Relaxed structures: Pm-3m LaCd(111) on R-3c Ga2O3(01-12)

2 cells of LaCd(111) on 2 of Ga2O3(01-12), with [10-1] along [01-1-1]; the film is strained by +4.2% and −3.7% in the plane and −0.1% along its normal. The learned potential PET-MAD placed the film on the substrate, for up to three pairs of terminations. DFT then relaxed up to 6 Å on each side of the interface, with the rest of the substrate held and the rest of the film rigid, and the same atoms of each slab alone.

The interface (12 Cd, 40 Ga, 12 La and 60 O atoms), relaxed in r2SCAN+rVV10:
124
Lattice="0 5.3197 0 -9.971 0 0 0 0 44.8" pbc="T T F"
O -8.208 0.865 6.864
O -3.223 0.865 6.864
O -9.237 3.525 6.865
O -4.252 3.525 6.865
Ga -7.651 2.64 7.29
Ga -2.666 2.64 7.29
Ga -9.793 5.299 7.289
Ga -4.808 5.299 7.289
O -5.942 1.434 7.854
O -0.957 1.434 7.854
O -6.517 4.095 7.853
O -1.532 4.095 7.853
Ga -7.432 0.275 8.665
Ga -2.447 0.275 8.665
Ga -5.028 2.933 8.665
Ga -0.043 2.933 8.665
O -8.258 2.186 9.097
O -3.272 2.186 9.097
O -9.186 4.846 9.096
O -4.201 4.846 9.096
O -5.751 3.087 10.45
O -0.766 3.087 10.45
O -6.71 0.429 10.45
O -1.725 0.429 10.45
Ga -7.48 2.326 10.822
Ga -2.495 2.326 10.822
Ga -9.968 4.985 10.82
Ga -4.983 4.985 10.82
O -8.991 1.133 11.579
O -4.005 1.133 11.579
O -8.458 3.793 11.579
O -3.473 3.793 11.579
Ga -4.986 2.605 12.343
Ga 0 2.605 12.343
Ga -7.478 5.265 12.343
Ga -2.493 5.265 12.343
O -6.722 1.842 12.68
O -1.736 1.842 12.68
O -5.742 4.502 12.68
O -0.756 4.502 12.68
O -8.235 0.101 14.108
O -3.249 0.101 14.108
O -9.215 2.76 14.108
O -4.229 2.76 14.108
Ga -7.478 1.997 14.445
Ga -2.493 1.997 14.445
Ga -4.986 4.657 14.445
Ga 0 4.657 14.445
O -5.966 0.809 15.209
O -0.98 0.809 15.209
O -6.498 3.469 15.209
O -1.513 3.469 15.209
Ga -4.986 2.281 15.974
Ga 0 2.281 15.974
Ga -7.478 4.941 15.974
Ga -2.493 4.941 15.974
O -8.235 1.518 16.311
O -3.249 1.518 16.311
O -9.215 4.178 16.311
O -4.229 4.178 16.311
O -5.742 2.437 17.739
O -0.756 2.437 17.739
O -6.722 5.097 17.739
O -1.736 5.097 17.739
Ga -7.478 1.674 18.076
Ga -2.493 1.674 18.076
Ga -4.986 4.333 18.076
Ga 0 4.333 18.076
O -8.993 0.473 18.812
O -4.011 0.503 18.833
O -3.469 3.137 18.814
O -8.453 3.162 18.828
Ga -9.959 1.919 19.547
Ga -5.029 1.969 19.624
Ga -7.428 4.62 19.618
Ga -2.521 4.59 19.568
O -0.797 3.846 19.937
O -6.754 1.2 19.967
O -1.709 1.182 19.958
O -5.708 3.861 19.971
O -9.283 2.108 21.299
O -4.222 2.149 21.349
O -3.197 4.776 21.334
O -8.238 4.791 21.351
Ga -9.793 3.872 21.529
Ga -2.68 1.224 21.563
Ga -7.564 1.334 21.774
Ga -4.904 3.979 21.809
O -6.029 0.073 22.537
O -6.441 2.732 22.534
O -0.792 4.462 22.991
O -1.738 1.818 23.06
O -8.446 1.081 23.519
Ga -5.235 1.63 23.627
O -4.059 3.7 23.597
Ga -7.311 4.299 23.554
Ga -0.288 0.787 23.72
Ga -2.235 3.495 23.776
O -0.246 1.009 25.536
O -2.151 4.028 25.536
La -8.152 2.056 25.664
La -4.43 4.75 25.742
La -0.834 4.929 27.277
Cd -2.808 2.201 27.414
Cd -7.352 4.724 27.372
La -5.799 2.034 28.524
Cd -9.227 2.231 29.07
Cd -3.976 4.672 29.306
La -2.237 2.088 30.52
La -7.539 4.82 30.509
Cd -5.625 2.106 31.635
Cd -0.64 4.766 31.635
La -8.949 2.106 32.761
La -3.963 4.766 32.761
Cd -2.25 2.107 33.87
Cd -7.235 4.767 33.87
La -5.526 2.099 34.915
La -0.54 4.759 34.915
Cd -8.819 2.096 36.262
Cd -3.833 4.756 36.262
La -2.097 2.094 37.168
La -7.082 4.753 37.168
Cd -5.284 2.095 38.038
Cd -0.298 4.755 38.038

The strained slab of Pm-3m LaCd(111) alone (12 Cd and 12 La atoms), relaxed in r2SCAN+rVV10:
24
Lattice="0 5.3197 0 -9.971 0 0 0 0 25.6" pbc="T T F"
La -9.67 2.113 6.879
La -4.682 4.773 6.878
Cd -2.935 2.113 7.749
Cd -7.919 4.773 7.746
La -6.105 2.115 8.934
La -1.116 4.775 8.934
Cd -9.331 2.116 10.092
Cd -4.345 4.776 10.09
La -2.576 2.116 11.125
La -7.561 4.776 11.124
Cd -5.804 2.117 12.294
Cd -0.819 4.777 12.294
La -9.128 2.117 13.42
La -4.142 4.777 13.42
Cd -2.429 2.118 14.529
Cd -7.414 4.778 14.529
La -5.704 2.11 15.574
La -0.719 4.77 15.574
Cd -8.997 2.107 16.921
Cd -4.012 4.767 16.921
La -2.275 2.105 17.827
La -7.261 4.764 17.827
Cd -5.462 2.106 18.697
Cd -0.477 4.766 18.697

The interface (12 Cd, 40 Ga, 12 La and 60 O atoms), relaxed in r2SCAN+rVV10:
124
Lattice="0 5.3197 0 -9.971 0 0 0 0 44.8" pbc="T T F"
O -8.208 0.865 7.216
O -3.223 0.865 7.216
O -9.237 3.525 7.216
O -4.252 3.525 7.216
Ga -7.651 2.64 7.641
Ga -2.666 2.64 7.641
Ga -9.793 5.299 7.641
Ga -4.808 5.299 7.641
O -5.942 1.434 8.205
O -0.957 1.434 8.205
O -6.517 4.095 8.205
O -1.532 4.095 8.205
Ga -7.432 0.275 9.017
Ga -2.447 0.275 9.017
Ga -5.028 2.933 9.016
Ga -0.043 2.933 9.016
O -8.258 2.186 9.448
O -3.272 2.186 9.448
O -9.186 4.846 9.447
O -4.201 4.846 9.447
O -6.71 0.429 10.802
O -1.725 0.429 10.802
O -5.751 3.087 10.801
O -0.766 3.087 10.801
Ga -7.48 2.326 11.173
Ga -2.495 2.326 11.173
Ga -9.968 4.985 11.171
Ga -4.983 4.985 11.171
O -8.991 1.133 11.93
O -4.005 1.133 11.93
O -8.458 3.793 11.93
O -3.473 3.793 11.93
Ga -4.986 2.605 12.694
Ga 0 2.605 12.694
Ga -7.478 5.265 12.694
Ga -2.493 5.265 12.694
O -6.722 1.842 13.031
O -1.736 1.842 13.031
O -5.742 4.502 13.031
O -0.756 4.502 13.031
O -8.235 0.101 14.459
O -3.249 0.101 14.459
O -9.215 2.76 14.459
O -4.229 2.76 14.459
Ga -7.478 1.997 14.796
Ga -2.493 1.997 14.796
Ga -4.986 4.657 14.796
Ga 0 4.657 14.796
O -5.966 0.809 15.561
O -0.98 0.809 15.561
O -6.498 3.469 15.561
O -1.513 3.469 15.561
Ga -4.986 2.281 16.325
Ga 0 2.281 16.325
Ga -7.478 4.941 16.325
Ga -2.493 4.941 16.325
O -8.235 1.518 16.662
O -3.249 1.518 16.662
O -9.215 4.178 16.662
O -4.229 4.178 16.662
O -5.742 2.437 18.09
O -0.756 2.437 18.09
O -6.722 5.097 18.09
O -1.736 5.097 18.09
Ga -7.478 1.674 18.427
Ga -2.493 1.674 18.427
Ga -4.986 4.333 18.427
Ga 0 4.333 18.427
O -9.006 0.5 19.16
O -3.996 0.484 19.18
O -8.47 3.138 19.182
O -3.463 3.137 19.187
Ga -5.002 1.932 19.939
Ga -7.479 4.61 19.917
Ga -2.485 4.608 19.943
Ga -9.965 1.952 19.974
O -6.72 1.181 20.288
O -1.73 1.182 20.337
O -5.751 3.842 20.259
O -0.751 3.854 20.313
O -8.218 4.803 21.629
O -9.211 2.098 21.743
O -4.259 2.114 21.699
O -3.298 4.757 21.676
Ga -2.556 1.414 22.049
Ga -5.036 3.913 22.016
Ga -9.859 4.071 22.035
Ga -7.497 1.207 22.084
O -6.481 2.675 22.817
O -1.536 2.85 22.822
O -5.99 0.02 22.868
O -0.931 0.108 22.964
Ga -2.546 4.382 23.42
Ga -0.011 1.811 23.588
Ga -5.03 1.486 23.767
O -3.211 0.853 23.874
O -9.135 3.557 23.862
O -4.134 3.511 23.992
Ga -7.19 4.005 23.997
O -8.406 0.861 24.103
Cd -2.004 1.916 25.654
La -9.57 4.885 25.665
Cd -6.79 1.296 25.792
La -4.818 3.822 26.102
Cd -3.045 0.518 27.925
Cd -8.026 2.854 27.89
La -1.323 3.102 28.667
La -6.394 0.358 29.001
Cd -9.642 0.453 29.729
Cd -4.546 3.027 29.744
La -2.91 0.367 31.122
La -7.895 3.027 31.122
Cd -6.233 0.367 32.248
Cd -1.248 3.027 32.248
La -9.439 0.36 33.34
La -4.454 3.02 33.34
Cd -2.677 0.36 34.457
Cd -7.662 3.02 34.457
La -5.883 0.347 35.605
La -0.898 3.007 35.605
Cd -9.058 0.34 36.663
Cd -4.073 3 36.663
La -2.316 0.33 37.635
La -7.301 2.99 37.635

The strained slab of Pm-3m LaCd(111) alone (12 Cd and 12 La atoms), relaxed in r2SCAN+rVV10:
24
Lattice="0 5.3197 0 -9.971 0 0 0 0 25.6" pbc="T T F"
Cd -6.688 0.385 6.871
Cd -1.7 3.04 6.868
La -9.873 0.381 7.716
La -4.886 3.044 7.714
Cd -3.141 0.384 8.657
Cd -8.124 3.041 8.653
La -6.434 0.383 10.022
La -1.447 3.046 10.021
Cd -9.695 0.385 11.015
Cd -4.707 3.042 11.012
La -2.99 0.384 12.18
La -7.975 3.044 12.18
Cd -6.313 0.384 13.306
Cd -1.328 3.044 13.306
La -9.519 0.376 14.398
La -4.534 3.036 14.398
Cd -2.757 0.377 15.516
Cd -7.742 3.036 15.516
La -5.963 0.364 16.663
La -0.978 3.024 16.663
Cd -9.138 0.357 17.722
Cd -4.153 3.017 17.722
La -2.396 0.347 18.693
La -7.381 3.006 18.693
